Relaxed structures: C2/c Cu6Sn5(001) on Pm-3m YAg(100)

2 cells of Cu6Sn5(001) on 6 of YAg(100), with [010] along [010]; the film is strained by −0.2% and −1.0% in the plane and +0.7% along its normal. The learned potential PET-MAD placed the film on the substrate, for up to three pairs of terminations. DFT then relaxed up to 6 Å on each side of the interface, with the rest of the substrate held and the rest of the film rigid, and the same atoms of each slab alone.

The interface (24 Ag, 36 Cu, 30 Sn and 24 Y atoms), relaxed in r2SCAN+rVV10:
114
Lattice="7.22 0 0 0 10.83 0 0 0 40.96" pbc="T T F"
Ag 1.807 1.807 6.644
Ag 5.417 1.807 6.644
Ag 1.807 5.417 6.644
Ag 5.417 5.417 6.644
Ag 1.807 9.027 6.644
Ag 5.417 9.027 6.644
Y 0 3.607 8.355
Y 3.61 3.607 8.355
Y 0 7.218 8.355
Y 3.61 7.218 8.355
Y 0 10.827 8.355
Y 3.61 10.827 8.355
Ag 1.808 1.808 10.179
Ag 5.418 1.808 10.179
Ag 1.808 5.418 10.179
Ag 5.418 5.418 10.179
Ag 1.808 9.028 10.179
Ag 5.418 9.028 10.179
Y 0 0 11.962
Y 3.61 0 11.962
Y 0 3.61 11.962
Y 3.61 3.61 11.962
Y 0 7.22 11.962
Y 3.61 7.22 11.962
Ag 1.805 1.805 13.767
Ag 5.415 1.805 13.767
Ag 1.805 5.415 13.767
Ag 5.415 5.415 13.767
Ag 1.805 9.025 13.767
Ag 5.415 9.025 13.767
Y 7.191 0.026 15.468
Y 3.619 3.637 15.522
Y 0.012 3.647 15.649
Y 3.692 7.196 15.587
Y 7.21 7.231 15.577
Y 3.578 10.766 15.626
Ag 5.25 1.801 17.168
Ag 2.018 1.934 17.322
Ag 1.941 5.506 17.279
Ag 1.941 8.777 17.285
Ag 5.157 5.402 17.528
Ag 5.359 8.992 17.534
Y 0.331 10.758 18.689
Y 0.002 6.976 19.082
Y 6.907 3.131 19.189
Y 4.066 0.27 19.444
Y 3.16 3.801 19.396
Y 3.632 7.549 19.518
Cu 6.098 9.194 20.518
Cu 1.631 1.934 21.009
Cu 0.966 4.953 20.974
Sn 5.458 5.045 20.982
Sn 1.709 10.008 21.186
Cu 6.629 0.749 21.359
Cu 3.144 6.001 21.821
Sn 4.36 2.075 21.992
Cu 5.406 7.367 22.038
Sn 0.844 7.362 22.151
Cu 6.895 3.051 22.358
Cu 3.256 8.421 22.592
Sn 5.49 9.839 23.031
Sn 2.037 4.047 23.125
Cu 6.743 5.367 23.424
Cu 3.062 10.816 23.393
Sn 0.679 1.053 23.949
Sn 4.3 6.402 24.213
Cu 3.13 2.176 24.532
Cu 6.681 7.671 24.459
Sn 5.564 3.398 24.718
Sn 1.901 8.873 24.797
Cu 3.101 4.481 25.544
Cu 6.705 9.947 25.461
Sn 4.246 0.11 25.829
Sn 0.64 5.536 25.832
Cu 6.543 1.416 26.424
Cu 2.933 6.831 26.424
Sn 1.678 2.59 26.879
Cu 4.285 2.586 26.878
Cu 0.675 8.001 26.878
Sn 5.288 8.005 26.879
Cu 6.546 3.753 27.341
Cu 2.937 9.168 27.341
Sn 4.239 5.059 27.936
Sn 0.629 10.473 27.936
Cu 3.084 0.696 28.265
Cu 6.694 6.111 28.265
Sn 5.542 1.756 29.037
Sn 1.932 7.171 29.037
Cu 3.108 2.954 29.322
Cu 6.718 8.369 29.322
Sn 0.685 4.181 29.583
Sn 4.295 9.596 29.583
Cu 3.107 5.211 30.389
Cu 6.718 10.626 30.389
Sn 1.954 0.827 30.691
Sn 5.564 6.242 30.691
Cu 6.93 2.143 31.279
Cu 3.32 7.558 31.279
Cu 1.939 3.331 31.69
Sn 4.576 3.273 31.733
Sn 0.966 8.688 31.733
Cu 5.549 8.746 31.69
Cu 6.942 4.49 32.135
Cu 3.332 9.905 32.135
Sn 5.636 0.444 32.953
Sn 2.026 5.859 32.953
Cu 3.087 1.375 33.075
Cu 6.697 6.79 33.075
Cu 3.133 3.706 33.896
Cu 6.743 9.121 33.896
Sn 0.65 2.551 33.968
Sn 4.26 7.966 33.968
Sn 5.427 4.851 34.364
Sn 1.817 10.266 34.364

The strained slab of C2/c Cu6Sn5(001) alone (36 Cu and 30 Sn atoms), relaxed in r2SCAN+rVV10:
66
Lattice="7.22 0 0 0 10.83 0 0 0 26.88" pbc="T T F"
Sn 5.681 4.879 6.717
Sn 2.071 10.294 6.717
Cu 3.326 3.745 6.771
Cu 6.937 9.159 6.771
Cu 7.024 0.679 7.496
Cu 3.414 6.094 7.497
Sn 4.637 1.76 7.691
Sn 1.027 7.175 7.694
Cu 2.001 1.869 7.828
Cu 5.612 7.284 7.83
Cu 6.934 3.034 8.226
Cu 3.324 8.449 8.228
Sn 1.943 4.32 8.843
Sn 5.553 9.735 8.843
Cu 6.76 5.378 9.228
Cu 3.15 10.793 9.227
Sn 0.765 1.036 9.981
Sn 4.375 6.45 9.982
Cu 3.155 2.236 10.246
Cu 6.766 7.651 10.246
Sn 5.546 3.376 10.471
Sn 1.936 8.792 10.472
Cu 3.132 4.511 11.272
Cu 6.742 9.926 11.272
Sn 4.278 0.13 11.637
Sn 0.668 5.545 11.638
Cu 6.565 1.44 12.21
Cu 2.955 6.855 12.21
Sn 1.701 2.615 12.666
Cu 4.308 2.61 12.665
Cu 0.698 8.025 12.665
Sn 5.311 8.03 12.666
Cu 6.569 3.777 13.127
Cu 2.959 9.192 13.127
Sn 4.262 5.083 13.722
Sn 0.652 10.498 13.722
Cu 3.107 0.72 14.051
Cu 6.717 6.135 14.051
Sn 5.564 1.78 14.824
Sn 1.954 7.195 14.824
Cu 3.131 2.978 15.109
Cu 6.741 8.393 15.109
Sn 0.708 4.205 15.369
Sn 4.318 9.62 15.369
Cu 3.13 5.235 16.175
Cu 6.74 10.65 16.175
Sn 1.977 0.851 16.478
Sn 5.587 6.266 16.478
Cu 6.952 2.167 17.065
Cu 3.342 7.582 17.065
Sn 4.599 3.297 17.519
Cu 1.961 3.355 17.476
Sn 0.989 8.712 17.519
Cu 5.571 8.77 17.476
Cu 6.964 4.514 17.921
Cu 3.354 9.929 17.921
Sn 5.659 0.468 18.739
Sn 2.049 5.883 18.739
Cu 3.11 1.399 18.861
Cu 6.72 6.814 18.861
Cu 3.156 3.73 19.683
Cu 6.766 9.145 19.683
Sn 0.672 2.575 19.755
Sn 4.282 7.99 19.755
Sn 5.45 4.875 20.15
Sn 1.84 10.29 20.15

The interface (24 Ag, 36 Cu, 30 Sn and 24 Y atoms), relaxed in r2SCAN+rVV10:
114
Lattice="7.22 0 0 0 10.83 0 0 0 40.96" pbc="T T F"
Ag 1.807 1.807 6.576
Ag 5.417 1.807 6.576
Ag 1.807 5.417 6.576
Ag 5.417 5.417 6.576
Ag 1.807 9.027 6.576
Ag 5.417 9.027 6.576
Y 0 3.607 8.286
Y 3.61 3.607 8.286
Y 0 7.218 8.286
Y 3.61 7.218 8.286
Y 0 10.827 8.286
Y 3.61 10.827 8.286
Ag 1.808 1.808 10.11
Ag 5.418 1.808 10.11
Ag 1.808 5.418 10.11
Ag 5.418 5.418 10.11
Ag 1.808 9.028 10.11
Ag 5.418 9.028 10.11
Y 0 0 11.894
Y 3.61 0 11.894
Y 0 3.61 11.894
Y 3.61 3.61 11.894
Y 0 7.22 11.894
Y 3.61 7.22 11.894
Ag 1.805 1.805 13.699
Ag 5.415 1.805 13.699
Ag 1.805 5.415 13.699
Ag 5.415 5.415 13.699
Ag 1.805 9.025 13.699
Ag 5.415 9.025 13.699
Y 0.107 0.019 15.295
Y 3.595 3.6 15.468
Y 7.041 7.316 15.526
Y 3.44 7.062 15.595
Y 3.717 10.771 15.608
Y 0.129 3.827 15.683
Ag 5.591 1.966 16.814
Ag 1.807 9.024 17.105
Ag 1.805 1.715 17.22
Ag 5.233 5.448 17.456
Ag 4.841 8.516 17.679
Ag 2.125 4.996 17.821
Y 6.545 10.699 18.446
Y 0.191 7.313 19.005
Y 4.098 2.885 19.097
Y 2.968 10.423 19.429
Y 0.739 2.835 19.802
Y 3.628 6.912 19.868
Sn 5.882 4.888 20.392
Cu 5.368 9.102 20.382
Cu 5.285 0.67 21.125
Cu 1.346 5.689 21.123
Sn 0.426 10.318 21.14
Cu 3.448 4.449 21.523
Sn 2.927 1.796 21.764
Sn 6.421 7.302 21.926
Cu 1.7 8.135 22.004
Cu 5.341 2.864 22.253
Sn 4.026 9.232 22.614
Sn 0.568 3.776 22.841
Cu 5.36 5.131 23.293
Cu 1.8 10.466 23.359
Sn 2.972 6.256 23.5
Sn 6.641 0.881 23.703
Cu 4.054 0.807 23.864
Cu 0.412 6.247 23.963
Cu 1.811 1.962 24.343
Cu 5.3 7.425 24.304
Sn 4.096 3.351 24.769
Sn 0.453 8.74 24.855
Cu 5.229 9.785 25.129
Cu 1.65 4.373 25.192
Sn 6.315 5.412 25.982
Sn 2.754 10.805 25.973
Cu 5.182 1.205 26.23
Cu 1.572 6.62 26.23
Sn 0.406 2.411 26.521
Sn 4.016 7.826 26.521
Cu 5.153 3.46 27.291
Cu 1.543 8.875 27.291
Sn 2.692 4.506 27.619
Sn 6.302 9.921 27.619
Cu 1.395 0.396 28.216
Cu 5.005 5.811 28.216
Sn 3.751 1.57 28.672
Cu 6.358 1.566 28.672
Sn 0.141 6.985 28.672
Cu 2.748 6.981 28.672
Cu 1.399 2.733 29.134
Cu 5.01 8.148 29.134
Sn 6.343 4.063 29.722
Sn 2.733 9.478 29.722
Cu 1.545 5.085 30.074
Cu 5.155 10.5 30.074
Sn 0.382 0.751 30.864
Sn 3.992 6.166 30.864
Cu 5.223 1.933 31.078
Cu 1.613 7.348 31.078
Sn 2.808 3.141 31.316
Sn 6.418 8.556 31.316
Cu 5.245 4.201 32.105
Cu 1.635 9.616 32.105
Sn 0.523 5.273 32.646
Sn 4.133 10.688 32.646
Cu 1.809 1.082 33.078
Cu 5.419 6.497 33.078
Cu 4.043 2.331 33.447
Cu 0.433 7.746 33.447
Sn 6.632 2.334 33.551
Sn 3.022 7.749 33.551
Cu 1.804 3.389 33.797
Cu 5.414 8.804 33.797
Sn 3.857 4.809 34.424
Sn 0.247 10.223 34.424

The strained slab of C2/c Cu6Sn5(001) alone (36 Cu and 30 Sn atoms), relaxed in r2SCAN+rVV10:
66
Lattice="7.22 0 0 0 10.83 0 0 0 26.88" pbc="T T F"
Sn 4.07 4.863 6.574
Cu 5.718 9.022 6.705
Sn 0.558 10.455 6.884
Sn 2.815 1.583 7.229
Sn 6.417 6.678 7.243
Cu 5.224 0.448 7.422
Cu 1.665 5.824 7.463
Cu 5.014 2.789 8.237
Sn 0.199 3.718 8.162
Cu 1.36 8.219 8.225
Sn 3.854 9.173 8.406
Cu 2.757 3.923 8.675
Cu 5.24 5.099 9.203
Cu 1.717 10.517 9.277
Cu 3.954 0.82 9.642
Sn 6.602 0.893 9.614
Sn 2.965 6.442 9.639
Cu 0.318 6.254 9.657
Cu 1.723 2.057 10.05
Cu 5.332 7.461 10.043
Sn 0.355 8.736 10.697
Sn 4.07 3.267 10.792
Cu 1.574 4.395 10.966
Cu 5.15 9.801 10.981
Sn 2.717 0.012 11.783
Sn 6.321 5.406 11.757
Cu 5.182 1.216 12.072
Cu 1.572 6.631 12.072
Sn 0.406 2.422 12.363
Sn 4.016 7.837 12.363
Cu 5.153 3.471 13.133
Cu 1.543 8.886 13.133
Sn 2.692 4.517 13.461
Sn 6.302 9.932 13.461
Cu 1.395 0.407 14.059
Cu 5.005 5.822 14.059
Sn 3.751 1.581 14.515
Cu 6.358 1.577 14.514
Sn 0.141 6.996 14.515
Cu 2.748 6.992 14.514
Cu 1.399 2.744 14.976
Cu 5.01 8.159 14.976
Sn 6.343 4.074 15.564
Sn 2.733 9.489 15.564
Cu 1.545 5.096 15.916
Cu 5.155 10.511 15.916
Sn 0.382 0.762 16.706
Sn 3.992 6.177 16.706
Cu 5.223 1.944 16.92
Cu 1.613 7.359 16.92
Sn 2.808 3.152 17.158
Sn 6.418 8.567 17.158
Cu 5.245 4.212 17.948
Cu 1.635 9.627 17.948
Sn 0.523 5.284 18.488
Sn 4.133 10.699 18.488
Cu 1.809 1.093 18.921
Cu 5.419 6.508 18.921
Cu 4.043 2.342 19.289
Cu 0.433 7.757 19.289
Sn 6.632 2.345 19.393
Sn 3.022 7.76 19.393
Cu 1.804 3.4 19.639
Cu 5.414 8.815 19.639
Sn 3.857 4.819 20.267
Sn 0.247 10.235 20.267

The interface (24 Ag, 36 Cu, 30 Sn and 24 Y atoms), relaxed in r2SCAN+rVV10:
114
Lattice="7.22 0 0 0 10.83 0 0 0 40.96" pbc="T T F"
Ag 1.807 1.807 6.519
Ag 5.417 1.807 6.519
Ag 1.807 5.417 6.519
Ag 5.417 5.417 6.519
Ag 1.807 9.027 6.519
Ag 5.417 9.027 6.519
Y 0 3.607 8.229
Y 3.61 3.607 8.229
Y 0 7.218 8.229
Y 3.61 7.218 8.229
Y 0 10.827 8.229
Y 3.61 10.827 8.229
Ag 1.808 1.808 10.053
Ag 5.418 1.808 10.053
Ag 1.808 5.418 10.053
Ag 5.418 5.418 10.053
Ag 1.808 9.028 10.053
Ag 5.418 9.028 10.053
Y 0 0 11.837
Y 3.61 0 11.837
Y 0 3.61 11.837
Y 3.61 3.61 11.837
Y 0 7.22 11.837
Y 3.61 7.22 11.837
Ag 1.805 1.805 13.642
Ag 5.415 1.805 13.642
Ag 1.805 5.415 13.642
Ag 5.415 5.415 13.642
Ag 1.805 9.025 13.642
Ag 5.415 9.025 13.642
Y 3.673 3.614 15.382
Y 7.207 3.654 15.381
Y 0.031 7.218 15.415
Y 3.586 7.204 15.437
Y 3.584 10.691 15.53
Y 7.208 0.131 15.606
Ag 2.016 1.962 16.967
Ag 5.597 8.939 17.036
Ag 1.84 5.336 17.111
Ag 5.344 5.385 17.124
Ag 5.043 1.739 17.337
Ag 1.55 9.052 17.375
Y 0.054 3.015 18.787
Y 3.792 7.736 18.977
Y 7.141 6.616 19.055
Y 3.615 4.199 19.247
Y 3.005 0.499 19.279
Y 6.724 10.273 19.428
Sn 5.282 1.94 20.946
Sn 1.762 7.389 21.193
Cu 6.514 8.309 21.437
Cu 2.83 2.797 21.453
Sn 0.572 4.346 21.463
Sn 4.123 9.559 21.546
Sn 5.336 6.152 22.203
Sn 1.646 0.669 22.275
Cu 2.94 5.211 22.315
Cu 6.412 10.672 22.368
Cu 6.686 2.148 23.222
Cu 3.16 7.528 23.348
Cu 1.683 3.255 23.64
Sn 4.33 3.321 23.661
Cu 5.344 8.693 23.699
Sn 0.737 8.754 23.72
Cu 6.668 4.526 24.017
Cu 3.068 9.935 24.073
Sn 5.316 0.397 24.743
Sn 1.735 5.774 24.704
Cu 2.882 1.439 24.98
Cu 6.524 6.842 24.98
Sn 0.436 2.499 25.786
Sn 4.076 7.897 25.821
Cu 2.864 3.696 26.082
Cu 6.482 9.114 26.095
Sn 5.328 4.926 26.359
Sn 1.718 10.341 26.359
Cu 6.465 0.56 27.129
Cu 2.855 5.975 27.129
Sn 4.004 1.606 27.457
Sn 0.394 7.021 27.457
Cu 6.318 2.911 28.054
Cu 2.708 8.326 28.054
Sn 1.453 4.085 28.51
Cu 4.061 4.081 28.509
Cu 0.451 9.496 28.509
Sn 5.063 9.5 28.51
Cu 6.322 5.248 28.972
Cu 2.712 10.663 28.972
Sn 0.404 1.138 29.567
Sn 4.014 6.553 29.567
Cu 2.864 2.179 29.891
Cu 6.474 7.593 29.891
Sn 5.301 3.278 30.701
Sn 1.691 8.693 30.701
Cu 2.919 4.444 30.936
Cu 6.529 9.859 30.936
Sn 4.106 0.228 31.196
Sn 0.496 5.643 31.196
Cu 6.492 1.303 31.963
Cu 2.882 6.718 31.963
Sn 1.697 2.357 32.315
Sn 5.307 7.772 32.315
Cu 6.687 3.649 32.949
Cu 3.077 9.064 32.949
Cu 1.743 4.815 33.347
Cu 5.353 10.23 33.347
Sn 4.388 4.935 33.407
Sn 0.778 10.351 33.407
Cu 3.164 0.598 33.677
Cu 6.774 6.013 33.677
Cu 3.083 2.955 34.391
Cu 6.693 8.37 34.391
Sn 5.417 1.815 34.458
Sn 1.807 7.23 34.458

The strained slab of C2/c Cu6Sn5(001) alone (36 Cu and 30 Sn atoms), relaxed in r2SCAN+rVV10:
66
Lattice="7.22 0 0 0 10.83 0 0 0 26.88" pbc="T T F"
Sn 5.218 1.771 6.717
Sn 1.612 7.19 6.718
Sn 0.435 4.089 7.102
Sn 4.045 9.501 7.101
Cu 2.917 2.934 7.19
Cu 6.528 8.348 7.191
Cu 2.86 5.26 7.999
Cu 6.47 10.674 8
Sn 1.775 0.766 8.055
Sn 5.384 6.18 8.055
Cu 6.707 2.151 8.938
Cu 3.099 7.565 8.941
Cu 1.707 3.305 9.391
Sn 4.344 3.371 9.372
Cu 5.317 8.721 9.391
Sn 0.735 8.786 9.372
Cu 6.689 4.502 9.777
Cu 3.079 9.917 9.776
Sn 5.332 0.388 10.379
Sn 1.722 5.802 10.379
Cu 2.892 1.438 10.684
Cu 6.502 6.853 10.683
Sn 0.454 2.451 11.484
Sn 4.065 7.866 11.485
Cu 2.876 3.696 11.774
Cu 6.486 9.111 11.774
Sn 5.338 4.898 12.054
Sn 1.728 10.313 12.054
Cu 6.476 0.532 12.825
Cu 2.866 5.947 12.825
Sn 4.014 1.578 13.153
Sn 0.405 6.993 13.153
Cu 6.328 2.883 13.75
Cu 2.718 8.298 13.75
Sn 1.464 4.057 14.206
Cu 4.071 4.053 14.205
Cu 0.461 9.468 14.205
Sn 5.074 9.472 14.206
Cu 6.332 5.22 14.667
Cu 2.722 10.635 14.667
Sn 0.414 1.11 15.262
Sn 4.024 6.525 15.262
Cu 2.874 2.15 15.587
Cu 6.484 7.565 15.587
Sn 5.311 3.25 16.396
Sn 1.701 8.665 16.396
Cu 2.929 4.416 16.631
Cu 6.54 9.831 16.631
Sn 4.116 0.2 16.892
Sn 0.506 5.615 16.892
Cu 6.502 1.275 17.659
Cu 2.892 6.69 17.659
Sn 1.707 2.329 18.011
Sn 5.317 7.744 18.011
Cu 6.697 3.621 18.644
Cu 3.087 9.036 18.644
Cu 1.753 4.787 19.042
Cu 5.363 10.202 19.042
Sn 4.399 4.907 19.103
Sn 0.789 10.322 19.103
Cu 3.175 0.57 19.373
Cu 6.785 5.985 19.373
Cu 3.093 2.927 20.087
Cu 6.703 8.342 20.087
Sn 5.427 1.787 20.154
Sn 1.817 7.202 20.154
